Relaxed point defects in TaTi4O12Cu3 (P63/mcm)

Each is one defect in a periodic cell, named by the atoms that it adds and removes. Nearby atoms may have rearranged, and its site needn't be the most stable one. Unless it was free, the lattice is the bulk crystal's, which may come from another functional.

O in place of one Ta atom (Cu18O73Ta5Ti24, charge -7), loosely relaxed in r2SCAN:
120
Lattice="7.6275 4.4037 0 0 8.8074 0 0 0 20.2438" pbc="T T T"
Ta 2.533 4.409 0.029
O 4.252 7.383 1.124
O 6.733 8.807 1.125
O 4.252 10.231 1.125
O 1.723 2.997 1.165
O 4.165 4.405 1.165
O 1.724 5.812 1.168
O 6.638 6.104 1.18
O 1.941 8.81 1.171
O 6.631 11.503 1.18
Ti 5.118 5.889 2.173
Ti 7.585 7.31 2.176
Ti 2.538 7.39 2.162
Ti 2.539 10.231 2.159
Ti 7.577 10.302 2.172
Ti 5.117 11.722 2.168
O 0.937 1.63 3.24
O 5.738 4.404 3.243
O 0.933 7.182 3.23
O 3.506 2.713 3.282
O 0.571 4.405 3.296
O 3.511 6.104 3.292
O 6.023 7.169 3.33
O 3.184 8.81 3.322
O 6.02 10.447 3.332
Cu 0.878 1.488 5.041
Cu 5.888 4.4 5.043
Cu 0.867 7.326 5.029
Cu 3.415 2.905 5.06
Cu 0.749 4.404 5.079
Cu 3.427 5.924 5.075
Cu 5.88 7.443 5.101
Cu 3.444 8.805 5.101
Cu 5.89 10.197 5.106
O 0.943 1.663 6.872
O 3.483 2.769 6.883
O 0.639 4.414 6.904
O 5.716 4.416 6.873
O 3.482 6.058 6.9
O 0.945 7.165 6.858
O 6.019 7.186 6.906
O 3.189 8.818 6.912
O 6.019 10.452 6.915
Ti 2.547 1.476 7.918
Ti 5.075 2.937 7.918
Ti 0.01 5.882 7.922
Ti 5.091 5.874 7.92
Ti 2.526 7.335 7.922
Ti 7.62 7.334 7.922
O 1.71 2.969 9.004
O 4.201 4.409 9.007
O 1.715 5.838 9.019
O 6.802 5.832 9.014
O 4.251 7.374 9.009
O 1.653 8.813 9.003
O 6.743 8.813 9.011
O 4.255 10.244 9.021
O 6.795 11.784 9.002
Ta 0 -0.001 10.124
Ta 2.544 4.403 10.13
Ta 5.084 8.808 10.117
O 0.832 1.427 11.245
O 3.373 2.966 11.225
O 0.884 4.398 11.235
O 5.974 4.397 11.244
O 3.376 5.837 11.237
O 0.826 7.378 11.232
O 5.912 7.372 11.227
O 3.426 8.801 11.239
O 5.917 10.241 11.242
Ti 0.007 5.877 12.323
Ti 5.102 5.875 12.324
Ti 2.536 7.336 12.325
Ti 7.618 7.328 12.322
Ti 2.552 10.274 12.326
Ti 5.081 11.735 12.327
O 1.608 2.759 13.329
O 4.438 4.392 13.332
O 1.608 6.024 13.338
O 4.145 7.152 13.344
O 6.989 8.797 13.34
O 6.682 6.046 13.387
O 1.912 8.795 13.371
O 4.144 10.441 13.361
O 6.685 11.548 13.372
Cu 1.737 3.012 15.137
Cu 4.185 4.406 15.143
Cu 1.747 5.768 15.143
Cu 6.76 5.888 15.215
Cu 4.2 7.287 15.169
Cu 1.739 8.811 15.201
Cu 6.879 8.808 15.165
Cu 4.213 10.306 15.183
Cu 6.75 11.722 15.203
O 1.608 2.766 16.912
O 4.443 4.402 16.922
O 1.604 6.044 16.913
O 7.056 8.808 16.947
O 6.693 6.03 17.013
O 4.116 7.108 16.951
O 1.889 8.809 16.999
O 4.122 10.498 16.96
O 6.691 11.583 17.003
Ti 2.512 1.491 18.074
Ti 0.05 2.911 18.069
Ti 5.088 2.98 18.082
Ti 5.088 5.824 18.081
Ti 0.042 5.903 18.068
Ti 2.508 7.324 18.07
O 0.997 1.709 19.061
O 3.375 2.981 19.117
O 0.894 4.405 19.117
O 5.685 4.402 19.071
O 3.375 5.83 19.118
O 0.989 7.108 19.062
O 5.903 7.4 19.075
O 3.462 8.807 19.077
O 5.904 10.215 19.076
O 7.615 4.425 20.238
Ta 5.094 8.803 20.211

O in place of one Ta atom (Cu18O73Ta5Ti24, charge -2, atomic moments summing to 0.9 μB), loosely relaxed in r2SCAN:
120
Lattice="7.6275 4.4037 0 0 8.8074 0 0 0 20.2438" pbc="T T T"
Ta 5.079 8.787 0.003
O 6.582 5.788 0.898
O 1.717 2.972 1.142
O 4.252 7.348 1.136
O 6.744 8.73 1.13
O 1.867 8.806 1.135
O 4.243 10.208 1.134
O 4.159 4.37 1.172
O 1.71 5.803 1.152
O 6.613 11.497 1.156
Ti 2.456 7.424 2.11
Ti 2.53 10.211 2.148
Ti 7.557 10.326 2.118
Ti 5.098 11.672 2.224
Ti 0.075 3.001 2.26
Ti 4.91 5.826 2.279
O 0.91 1.588 3.204
O 5.726 4.378 3.231
O 6.053 7.065 3.182
O 0.904 7.151 3.221
O 3.489 2.667 3.291
O 0.64 4.367 3.287
O 3.427 6.022 3.294
O 3.148 8.764 3.295
O 6.035 10.388 3.316
Cu 0.87 1.433 5.026
Cu 5.923 4.373 5.041
Cu 5.985 7.23 5.01
Cu 0.87 7.285 5.034
Cu 3.434 2.838 5.081
Cu 0.804 4.402 5.089
Cu 3.355 5.9 5.094
Cu 3.345 8.777 5.088
Cu 5.958 10.237 5.107
O 6.058 7.129 6.849
O 0.976 1.655 6.857
O 3.505 2.747 6.901
O 0.644 4.402 6.902
O 5.712 4.39 6.868
O 3.497 6.049 6.903
O 0.969 7.135 6.869
O 3.182 8.801 6.904
O 6.045 10.448 6.915
Ti 2.542 1.468 7.923
Ti 0.007 2.925 7.899
Ti 5.09 2.938 7.927
Ti 0.013 5.873 7.929
Ti 5.089 5.864 7.906
Ti 2.54 7.338 7.932
O 1.72 2.964 8.999
O 4.214 4.404 9.004
O 1.723 5.838 9.006
O 6.809 5.83 8.985
O 4.273 7.37 8.991
O 1.658 8.804 9.002
O 6.749 8.793 8.998
O 4.263 10.235 9.001
O 6.809 11.775 9.001
Ta 2.553 4.394 10.129
Ta 7.623 4.408 10.123
Ta 5.097 8.806 10.117
O 0.84 1.427 11.242
O 0.895 4.403 11.235
O 0.835 7.379 11.25
O 5.923 7.366 11.248
O 3.433 8.801 11.232
O 5.926 10.241 11.247
O 3.39 2.975 11.255
O 5.982 4.399 11.252
O 3.388 5.828 11.253
Ti 0.003 2.93 12.317
Ti 0.004 5.876 12.321
Ti 5.098 5.872 12.339
Ti 2.545 7.342 12.314
Ti 2.549 10.267 12.32
Ti 5.102 11.743 12.349
O 1.606 2.756 13.331
O 1.604 6.05 13.338
O 4.143 7.16 13.342
O 7.01 8.804 13.342
O 4.143 10.451 13.346
O 4.488 4.403 13.395
O 6.689 6.065 13.376
O 1.939 8.805 13.377
O 6.687 11.542 13.39
Cu 1.731 2.96 15.137
Cu 4.198 7.372 15.149
Cu 4.36 4.415 15.231
Cu 1.711 5.913 15.153
Cu 6.815 5.859 15.203
Cu 1.754 8.816 15.211
Cu 6.893 8.823 15.159
Cu 4.224 10.296 15.16
Cu 6.804 11.777 15.22
O 1.65 2.789 16.926
O 1.614 6.099 16.945
O 4.127 7.217 16.947
O 7.061 8.85 16.948
O 6.7 6.057 17.011
O 1.893 8.848 17.022
O 4.168 10.479 16.961
O 6.708 11.636 17.043
O 4.533 4.429 17.055
Ti 0.069 2.959 18.015
Ti 5.034 6.032 17.964
Ti 5.067 11.646 17.998
Ti 2.469 1.503 18.12
Ti 0.05 5.918 18.083
Ti 2.432 7.371 18.132
O 0.981 1.732 19.082
O 3.437 3.008 19.117
O 0.906 4.427 19.11
O 3.391 5.849 19.11
O 0.941 7.18 19.107
O 5.923 7.42 19.067
O 3.462 8.824 19.094
O 5.914 10.225 19.095
O 5.874 4.609 19.354
Ta 2.544 4.42 20.239
O 6.887 4.833 20.233

O in place of one Ta atom (Cu18O73Ta5Ti24, charge -4, atomic moments summing to 0.9 μB), loosely relaxed in r2SCAN:
120
Lattice="7.6275 4.4037 0 0 8.8074 0 0 0 20.2438" pbc="T T T"
Ta 5.089 8.808 0.04
Ta 2.529 4.405 0.062
O 4.262 7.388 1.135
O 6.739 8.811 1.132
O 4.263 10.231 1.136
O 1.716 2.993 1.171
O 4.136 4.405 1.219
O 1.716 5.818 1.171
O 6.646 6.071 1.201
O 1.917 8.81 1.181
O 6.646 11.555 1.201
Ti 5.124 5.886 2.204
Ti 7.584 7.304 2.181
Ti 2.52 7.394 2.173
Ti 2.52 10.224 2.174
Ti 7.581 10.317 2.177
Ti 5.122 11.731 2.204
O 0.932 1.628 3.251
O 3.506 2.696 3.303
O 0.569 4.409 3.293
O 5.731 4.406 3.285
O 3.507 6.119 3.301
O 0.932 7.184 3.25
O 6.023 7.176 3.335
O 3.179 8.81 3.323
O 6.023 10.443 3.333
Cu 0.876 1.506 5.051
Cu 3.43 2.867 5.085
Cu 0.755 4.403 5.074
Cu 5.888 4.401 5.082
Cu 3.438 5.95 5.083
Cu 0.873 7.301 5.051
Cu 5.906 7.399 5.109
Cu 3.442 8.806 5.1
Cu 5.913 10.22 5.108
O 0.962 1.658 6.881
O 3.505 2.762 6.911
O 0.641 4.404 6.903
O 5.733 4.404 6.904
O 3.507 6.049 6.91
O 0.962 7.15 6.882
O 6.036 7.174 6.92
O 3.199 8.808 6.913
O 6.037 10.443 6.919
Ti 2.544 1.469 7.914
Ti 0.008 2.936 7.919
Ti 0.008 5.871 7.92
Ti 5.091 5.871 7.923
Ti 2.544 7.339 7.915
Ti 5.09 11.744 7.924
O 1.724 2.97 9.005
O 4.215 4.405 9.017
O 1.727 5.837 9.002
O 6.816 5.837 9.002
O 4.259 7.372 9.012
O 1.663 8.809 9.002
O 6.751 8.808 9.014
O 4.26 10.242 9.009
O 6.814 11.777 9.006
Ta 2.556 4.404 10.117
Ta 0.007 8.808 10.118
Ta 5.085 8.807 10.114
O 0.849 1.425 11.243
O 0.893 4.402 11.217
O 5.981 4.403 11.238
O 3.385 5.833 11.248
O 0.848 7.383 11.246
O 5.916 7.373 11.24
O 5.915 10.242 11.238
O 3.384 2.975 11.251
O 3.439 8.807 11.255
Ti 0.008 2.936 12.305
Ti 0.006 5.87 12.305
Ti 5.092 5.87 12.332
Ti 2.551 7.339 12.345
Ti 2.552 10.275 12.347
Ti 5.089 11.744 12.332
O 1.601 2.768 13.332
O 1.601 6.037 13.33
O 6.694 6.056 13.33
O 7.008 8.807 13.327
O 6.694 11.56 13.326
O 4.48 4.404 13.379
O 4.14 7.144 13.369
O 1.936 8.807 13.387
O 4.141 10.471 13.374
Cu 1.731 5.852 15.147
Cu 6.739 11.627 15.143
Cu 1.727 2.949 15.151
Cu 4.361 4.408 15.219
Cu 6.748 5.993 15.152
Cu 4.203 7.237 15.204
Cu 1.809 8.813 15.221
Cu 6.92 8.785 15.155
Cu 4.21 10.389 15.212
O 1.642 2.743 16.936
O 1.646 6.053 16.932
O 6.681 6.125 16.939
O 7.092 8.786 16.941
O 6.689 11.457 16.921
O 4.573 4.407 17.018
O 4.149 7.12 17.001
O 1.936 8.807 17.017
O 4.163 10.517 17.01
Ti 2.511 1.481 18.141
Ti 0.082 2.911 18.079
Ti 0.071 5.876 18.051
Ti 5.096 5.953 18.069
Ti 2.485 7.333 18.145
Ti 5.123 11.698 18.09
O 6.603 4.396 18.754
O 0.981 1.663 19.087
O 3.375 2.973 19.13
O 0.898 4.397 19.115
O 3.377 5.84 19.126
O 0.959 7.127 19.079
O 5.936 7.382 19.097
O 3.479 8.805 19.093
O 5.937 10.232 19.097
O 5.464 4.408 19.475

Cu in place of one O atom (Cu19O71Ta6Ti24, charge +1), loosely relaxed in r2SCAN:
120
Lattice="7.6275 4.4037 0 0 8.8074 0 0 0 20.2438" pbc="T T T"
O 1.756 2.956 1.121
O 4.238 4.405 1.13
O 6.84 5.835 1.14
O 1.748 5.851 1.122
O 6.791 8.806 1.116
O 6.837 11.779 1.136
O 4.299 7.432 1.184
O 1.72 8.81 1.186
O 4.303 10.184 1.185
Ti 2.523 1.553 2.178
Ti 0.008 2.944 2.205
Ti 5.125 2.973 2.194
Ti 5.123 5.839 2.194
Ti 0.013 5.865 2.191
Ti 2.526 7.255 2.163
Cu 4.589 8.813 3.136
O 3.533 2.759 3.225
O 0.635 4.406 3.244
O 3.532 6.05 3.22
O 0.999 7.16 3.249
O 6.042 7.203 3.233
O 6.049 10.424 3.233
O 0.996 1.647 3.253
O 5.767 4.406 3.258
Cu 3.444 2.669 5.045
Cu 3.429 6.131 5.039
Cu 3.324 8.807 5.031
Cu 0.925 1.41 5.067
Cu 0.72 4.416 5.066
Cu 5.977 4.391 5.077
Cu 0.907 7.37 5.066
Cu 5.776 7.493 5.08
Cu 5.826 10.174 5.08
O 0.929 1.664 6.876
O 3.478 2.714 6.867
O 0.574 4.404 6.872
O 5.673 4.403 6.87
O 3.477 6.095 6.861
O 0.928 7.143 6.878
O 6.017 7.142 6.873
O 3.076 8.807 6.894
O 6.02 10.476 6.881
Ti 2.517 1.464 7.947
Ti 5.055 2.935 7.92
Ti 5.054 5.871 7.913
Ti 2.517 7.343 7.947
Ti 7.601 7.33 7.919
Ti 7.605 10.281 7.928
O 1.679 2.974 8.997
O 4.161 4.405 8.984
O 1.682 5.832 8.996
O 6.765 5.836 8.991
O 4.225 7.374 9
O 1.622 8.808 9.018
O 6.709 8.807 9.001
O 4.227 10.239 8.999
O 6.765 11.777 8.998
Ta 2.513 4.401 10.12
Ta 7.589 4.404 10.123
Ta 5.07 8.805 10.12
O 0.798 1.434 11.259
O 3.345 2.97 11.255
O 0.857 4.402 11.253
O 5.935 4.403 11.252
O 3.346 5.835 11.253
O 0.797 7.372 11.261
O 5.887 7.373 11.263
O 3.398 8.806 11.251
O 5.888 10.239 11.261
Ti 2.518 1.464 12.309
Ti 5.059 2.934 12.32
Ti 5.058 5.871 12.32
Ti 2.518 7.341 12.308
Ti 7.603 7.339 12.323
Ti 7.604 10.273 12.32
O 1.558 2.735 13.37
O 4.443 4.402 13.377
O 1.559 6.068 13.37
O 6.641 6.065 13.373
O 4.095 7.139 13.37
O 1.9 8.806 13.366
O 6.991 8.806 13.384
O 4.096 10.471 13.371
O 6.641 11.545 13.372
Cu 1.694 2.934 15.175
Cu 4.259 4.406 15.189
Cu 1.7 5.868 15.175
Cu 6.78 5.877 15.178
Cu 4.228 7.313 15.176
Cu 1.714 8.807 15.174
Cu 6.819 8.808 15.199
Cu 4.233 10.295 15.177
Cu 6.779 11.734 15.175
O 1.624 2.754 16.999
O 4.494 4.404 17.005
O 1.627 6.05 17
O 6.716 6.055 17.001
O 4.168 7.145 16.999
O 1.946 8.806 16.991
O 7.037 8.807 17.016
O 4.172 10.465 17
O 6.718 11.558 16.998
Ti 0.038 2.928 18.031
Ti 0.043 5.879 18.03
Ti 5.133 5.868 18.029
Ti 2.579 7.339 18.015
Ti 2.577 10.274 18.008
Ti 5.136 11.751 18.023
O 0.877 1.43 19.126
O 3.413 2.972 19.122
O 0.931 4.402 19.13
O 6.026 4.403 19.125
O 3.414 5.835 19.127
O 0.875 7.378 19.124
O 5.947 7.365 19.119
O 3.466 8.805 19.11
O 5.951 10.251 19.122
Ta 2.589 4.397 20.172
Ta 0.056 8.81 20.236
Ta 5.115 8.814 20.177

Cu in place of one O atom (Cu19O71Ta6Ti24, charge +3), loosely relaxed in r2SCAN:
120
Lattice="7.6275 4.4037 0 0 8.8074 0 0 0 20.2438" pbc="T T T"
O 1.696 2.996 1.07
O 4.176 4.4 1.134
O 1.694 5.801 1.069
O 6.806 5.831 1.148
O 4.273 7.409 1.135
O 6.763 8.806 1.141
O 4.273 10.206 1.128
O 6.806 11.779 1.149
O 1.756 8.803 1.164
Ti 2.475 1.61 1.953
Ti 2.474 7.187 1.954
Ti 5.07 2.957 2.143
Ti 5.07 5.848 2.142
Ti 7.622 7.346 2.21
Ti 7.62 10.267 2.205
O 1.056 1.637 3.191
O 3.543 2.516 3.235
O 3.541 6.274 3.232
O 1.06 7.166 3.194
O 0.612 4.402 3.264
O 5.607 4.402 3.265
O 6.053 7.133 3.266
O 6.058 10.482 3.267
Cu 5.189 8.808 3.887
Cu 0.928 1.571 5.022
Cu 3.451 2.756 5.039
Cu 3.455 6.055 5.038
Cu 0.934 7.21 5.023
Cu 0.747 4.4 5.101
Cu 5.705 4.403 5.099
Cu 6.156 6.947 5.111
Cu 6.156 10.67 5.113
Cu 4.942 8.808 6.396
O 0.9 1.696 6.841
O 0.9 7.113 6.844
O 3.079 8.813 6.819
O 3.481 2.734 6.86
O 0.547 4.406 6.906
O 5.65 4.408 6.911
O 3.484 6.085 6.859
O 5.985 7.168 6.914
O 5.984 10.452 6.916
Ti 2.475 1.457 7.872
Ti 2.476 7.36 7.867
Ti 5.011 2.962 7.997
Ti 5.013 5.852 8.001
Ti 7.612 7.348 8.005
Ti 7.61 10.271 8.004
O 1.673 2.965 8.992
O 4.155 4.406 9.016
O 1.673 5.847 8.992
O 6.751 5.845 8.999
O 4.203 7.386 8.98
O 1.597 8.812 8.965
O 6.698 8.809 9.004
O 4.204 10.234 8.978
O 6.752 11.774 9.001
Ta 7.597 4.405 10.127
Ta 5 8.811 10.147
Ta 2.458 4.411 10.16
O 0.781 1.439 11.246
O 3.318 2.974 11.246
O 0.828 4.404 11.241
O 5.92 4.405 11.238
O 3.32 5.837 11.244
O 0.78 7.373 11.248
O 5.86 7.376 11.249
O 3.37 8.809 11.241
O 5.862 10.244 11.246
Ti 2.483 1.48 12.32
Ti 5.025 2.945 12.296
Ti 5.029 5.869 12.299
Ti 2.482 7.335 12.322
Ti 7.556 7.333 12.319
Ti 7.556 10.288 12.321
O 4.407 4.406 13.35
O 4.077 7.15 13.35
O 4.077 10.467 13.349
O 1.53 2.753 13.356
O 1.531 6.057 13.356
O 6.618 6.056 13.353
O 1.859 8.809 13.351
O 6.947 8.809 13.359
O 6.616 11.561 13.352
Cu 4.189 4.405 15.149
Cu 6.79 5.826 15.145
Cu 4.215 7.378 15.144
Cu 1.636 8.809 15.148
Cu 4.223 10.232 15.144
Cu 6.784 11.786 15.145
Cu 1.683 2.978 15.152
Cu 1.69 5.825 15.153
Cu 6.745 8.81 15.164
O 1.608 2.751 16.975
O 4.457 4.401 16.967
O 1.61 6.049 16.977
O 6.706 6.038 16.967
O 4.145 7.167 16.964
O 1.9 8.804 16.963
O 7.009 8.806 16.979
O 4.147 10.441 16.965
O 6.706 11.57 16.965
Ti 5.107 5.889 17.942
Ti 5.108 11.722 17.942
Ti 0.013 2.929 17.986
Ti 0.016 5.878 17.989
Ti 2.538 7.354 17.981
Ti 2.54 10.257 17.978
O 0.852 1.417 19.115
O 3.397 2.959 19.086
O 0.914 4.398 19.084
O 5.995 4.399 19.103
O 3.399 5.843 19.091
O 0.849 7.383 19.112
O 5.932 7.368 19.088
O 3.458 8.803 19.082
O 5.935 10.242 19.091
Ta 2.587 4.402 20.06
Ta 7.584 4.404 20.175
Ta 5.113 8.807 20.159

Cu in place of one O atom (Cu19O71Ta6Ti24, charge -1), loosely relaxed in r2SCAN:
120
Lattice="7.6275 4.4037 0 0 8.8074 0 0 0 20.2438" pbc="T T T"
Ta 0.042 8.823 0.002
O 1.747 2.958 1.091
O 4.252 4.399 1.117
O 1.765 5.838 1.087
O 6.836 5.834 1.118
O 6.786 8.809 1.116
O 6.828 11.783 1.115
O 4.306 7.415 1.156
O 1.697 8.82 1.188
O 4.313 10.159 1.198
Ti 2.502 1.561 2.184
Ti 0.004 2.953 2.205
Ti 0.053 5.893 2.177
Ti 5.114 5.855 2.196
Ti 2.503 7.286 2.187
Ti 5.127 11.764 2.196
Cu 4.545 8.859 3.135
O 3.511 2.77 3.232
O 0.656 4.422 3.241
O 3.502 6.05 3.222
O 6.031 7.202 3.229
O 6.051 10.441 3.235
O 0.975 1.661 3.266
O 5.75 4.414 3.257
O 0.972 7.192 3.276
Cu 3.435 2.671 5.049
Cu 3.415 6.129 5.039
Cu 0.906 1.302 5.067
Cu 0.701 4.431 5.056
Cu 6.062 4.373 5.069
Cu 0.88 7.473 5.084
Cu 5.7 7.556 5.071
Cu 3.322 8.805 5.053
Cu 5.795 10.14 5.073
O 0.93 1.666 6.878
O 3.47 2.719 6.874
O 0.574 4.411 6.867
O 5.672 4.403 6.864
O 3.467 6.096 6.865
O 6.014 7.14 6.865
O 0.926 7.154 6.898
O 3.075 8.81 6.918
O 6.02 10.486 6.876
Ti 5.05 2.936 7.912
Ti 5.055 5.872 7.894
Ti 7.589 7.332 7.899
Ti 7.598 10.285 7.919
Ti 2.509 1.469 7.95
Ti 2.513 7.344 7.954
O 1.675 2.98 9.003
O 4.159 4.406 8.987
O 1.678 5.829 9.004
O 6.764 5.835 8.995
O 4.228 7.375 9.007
O 1.618 8.811 9.035
O 6.704 8.808 9.002
O 4.228 10.24 9.006
O 6.761 11.78 9.008
Ta 2.515 4.4 10.117
Ta 7.583 4.408 10.12
Ta 5.069 8.805 10.115
O 0.796 1.436 11.26
O 3.343 2.971 11.257
O 0.856 4.404 11.255
O 5.932 4.405 11.253
O 3.345 5.838 11.254
O 0.795 7.376 11.264
O 5.886 7.375 11.266
O 3.398 8.807 11.253
O 5.888 10.241 11.262
Ti 2.518 1.464 12.316
Ti 5.06 2.935 12.327
Ti 5.058 5.87 12.326
Ti 2.515 7.339 12.317
Ti 7.607 7.339 12.326
Ti 7.608 10.274 12.324
O 1.56 2.739 13.372
O 4.436 4.402 13.377
O 1.561 6.063 13.37
O 6.643 6.061 13.368
O 4.097 7.143 13.371
O 1.897 8.807 13.369
O 6.987 8.807 13.38
O 4.101 10.463 13.365
O 6.641 11.548 13.374
Cu 1.726 2.991 15.177
Cu 4.2 4.406 15.191
Cu 1.73 5.805 15.177
Cu 6.791 5.859 15.173
Cu 4.247 7.339 15.179
Cu 1.721 8.809 15.182
Cu 6.814 8.814 15.197
Cu 4.265 10.244 15.169
Cu 6.779 11.73 15.182
O 1.645 2.739 16.991
O 4.511 4.389 16.994
O 1.636 6.044 16.992
O 6.73 6.045 16.988
O 4.183 7.133 16.991
O 1.959 8.794 16.989
O 7.063 8.799 17.002
O 4.182 10.451 16.982
O 6.735 11.543 16.996
Ti 0.049 2.927 18.026
Ti 5.143 5.859 18.034
Ti 2.578 7.329 18.023
Ti 2.594 10.268 18.032
Ti 5.136 11.728 18.028
Ti 0.058 5.883 18.066
O 0.891 1.423 19.114
O 3.431 2.957 19.119
O 0.939 4.392 19.112
O 6.018 4.393 19.115
O 3.431 5.826 19.11
O 0.889 7.378 19.129
O 5.967 7.364 19.101
O 3.472 8.799 19.108
O 5.965 10.236 19.109
Ta 2.604 4.399 20.203
Ta 5.126 8.792 20.202

Cu in place of one O atom (Cu19O71Ta6Ti24, charge +2, atomic moments summing to 0.8 μB), loosely relaxed in r2SCAN:
120
Lattice="7.6275 4.4037 0 0 8.8074 0 0 0 20.2438" pbc="T T T"
O 1.697 2.989 1.071
O 4.18 4.399 1.129
O 1.696 5.806 1.074
O 6.815 5.828 1.117
O 4.265 7.413 1.131
O 1.74 8.804 1.149
O 6.756 8.803 1.128
O 4.265 10.197 1.127
O 6.811 11.778 1.118
Ti 2.475 1.603 1.972
Ti 2.478 7.198 1.974
Ti 5.078 2.95 2.166
Ti 5.08 5.856 2.158
Ti 7.614 7.347 2.211
Ti 7.619 10.271 2.199
O 1.031 1.633 3.194
O 3.527 2.543 3.226
O 3.523 6.243 3.22
O 1.031 7.172 3.195
O 6.04 7.16 3.247
O 6.049 10.457 3.248
O 0.62 4.403 3.26
O 5.645 4.404 3.261
Cu 4.973 8.811 3.836
Cu 0.909 1.568 5.023
Cu 3.489 2.655 5.039
Cu 3.49 6.156 5.034
Cu 0.907 7.244 5.023
Cu 0.716 4.404 5.094
Cu 5.778 4.402 5.095
Cu 6.139 7.004 5.099
Cu 6.15 10.613 5.098
Cu 4.895 8.813 6.297
O 0.902 1.694 6.848
O 3.487 2.72 6.863
O 0.552 4.407 6.905
O 5.659 4.408 6.91
O 3.489 6.102 6.858
O 0.903 7.121 6.851
O 5.987 7.175 6.923
O 3.066 8.813 6.853
O 5.989 10.451 6.92
Ti 2.476 1.459 7.888
Ti 2.479 7.359 7.885
Ti 5.018 2.957 7.986
Ti 5.02 5.857 7.985
Ti 7.605 7.347 7.993
Ti 7.606 10.274 7.99
O 1.672 2.969 8.998
O 4.154 4.407 9.011
O 1.674 5.843 8.996
O 6.754 5.843 9.006
O 4.206 7.383 8.993
O 1.598 8.812 8.988
O 6.701 8.811 9.012
O 4.208 10.237 8.99
O 6.755 11.777 9.008
Ta 7.597 4.405 10.126
Ta 5.012 8.81 10.139
Ta 2.467 4.409 10.151
O 3.323 2.972 11.247
O 0.835 4.404 11.247
O 5.92 4.404 11.243
O 3.326 5.837 11.245
O 3.377 8.808 11.243
O 0.783 1.44 11.251
O 0.782 7.371 11.253
O 5.867 7.377 11.255
O 5.869 10.241 11.252
Ti 2.491 1.477 12.318
Ti 5.033 2.942 12.299
Ti 5.036 5.869 12.301
Ti 2.49 7.336 12.319
Ti 7.567 7.335 12.322
Ti 7.566 10.284 12.324
O 4.41 4.404 13.35
O 4.081 7.15 13.349
O 1.865 8.808 13.349
O 4.082 10.464 13.349
O 1.539 2.751 13.357
O 1.54 6.057 13.357
O 6.624 6.054 13.354
O 6.959 8.808 13.371
O 6.622 11.561 13.354
Cu 6.785 5.827 15.148
Cu 4.209 7.365 15.146
Cu 1.643 8.81 15.147
Cu 4.219 10.238 15.145
Cu 6.777 11.786 15.147
Cu 1.685 2.977 15.155
Cu 4.19 4.404 15.15
Cu 1.694 5.825 15.155
Cu 6.77 8.809 15.179
O 1.607 2.751 16.974
O 4.459 4.4 16.965
O 1.61 6.047 16.976
O 6.705 6.045 16.966
O 4.143 7.159 16.963
O 1.905 8.804 16.959
O 7.016 8.804 16.992
O 4.146 10.444 16.964
O 6.706 11.561 16.964
Ti 5.112 5.887 17.949
Ti 5.112 11.724 17.947
Ti 0.02 2.929 18.007
Ti 0.025 5.876 18.007
Ti 2.538 7.354 17.988
Ti 2.539 10.257 17.986
O 0.858 1.421 19.103
O 3.396 2.958 19.085
O 0.916 4.398 19.091
O 5.996 4.398 19.091
O 3.398 5.841 19.09
O 0.856 7.376 19.101
O 5.927 7.364 19.088
O 3.454 8.802 19.077
O 5.931 10.244 19.091
Ta 2.603 4.4 20.09
Ta 7.587 4.404 20.196
Ta 5.112 8.809 20.172
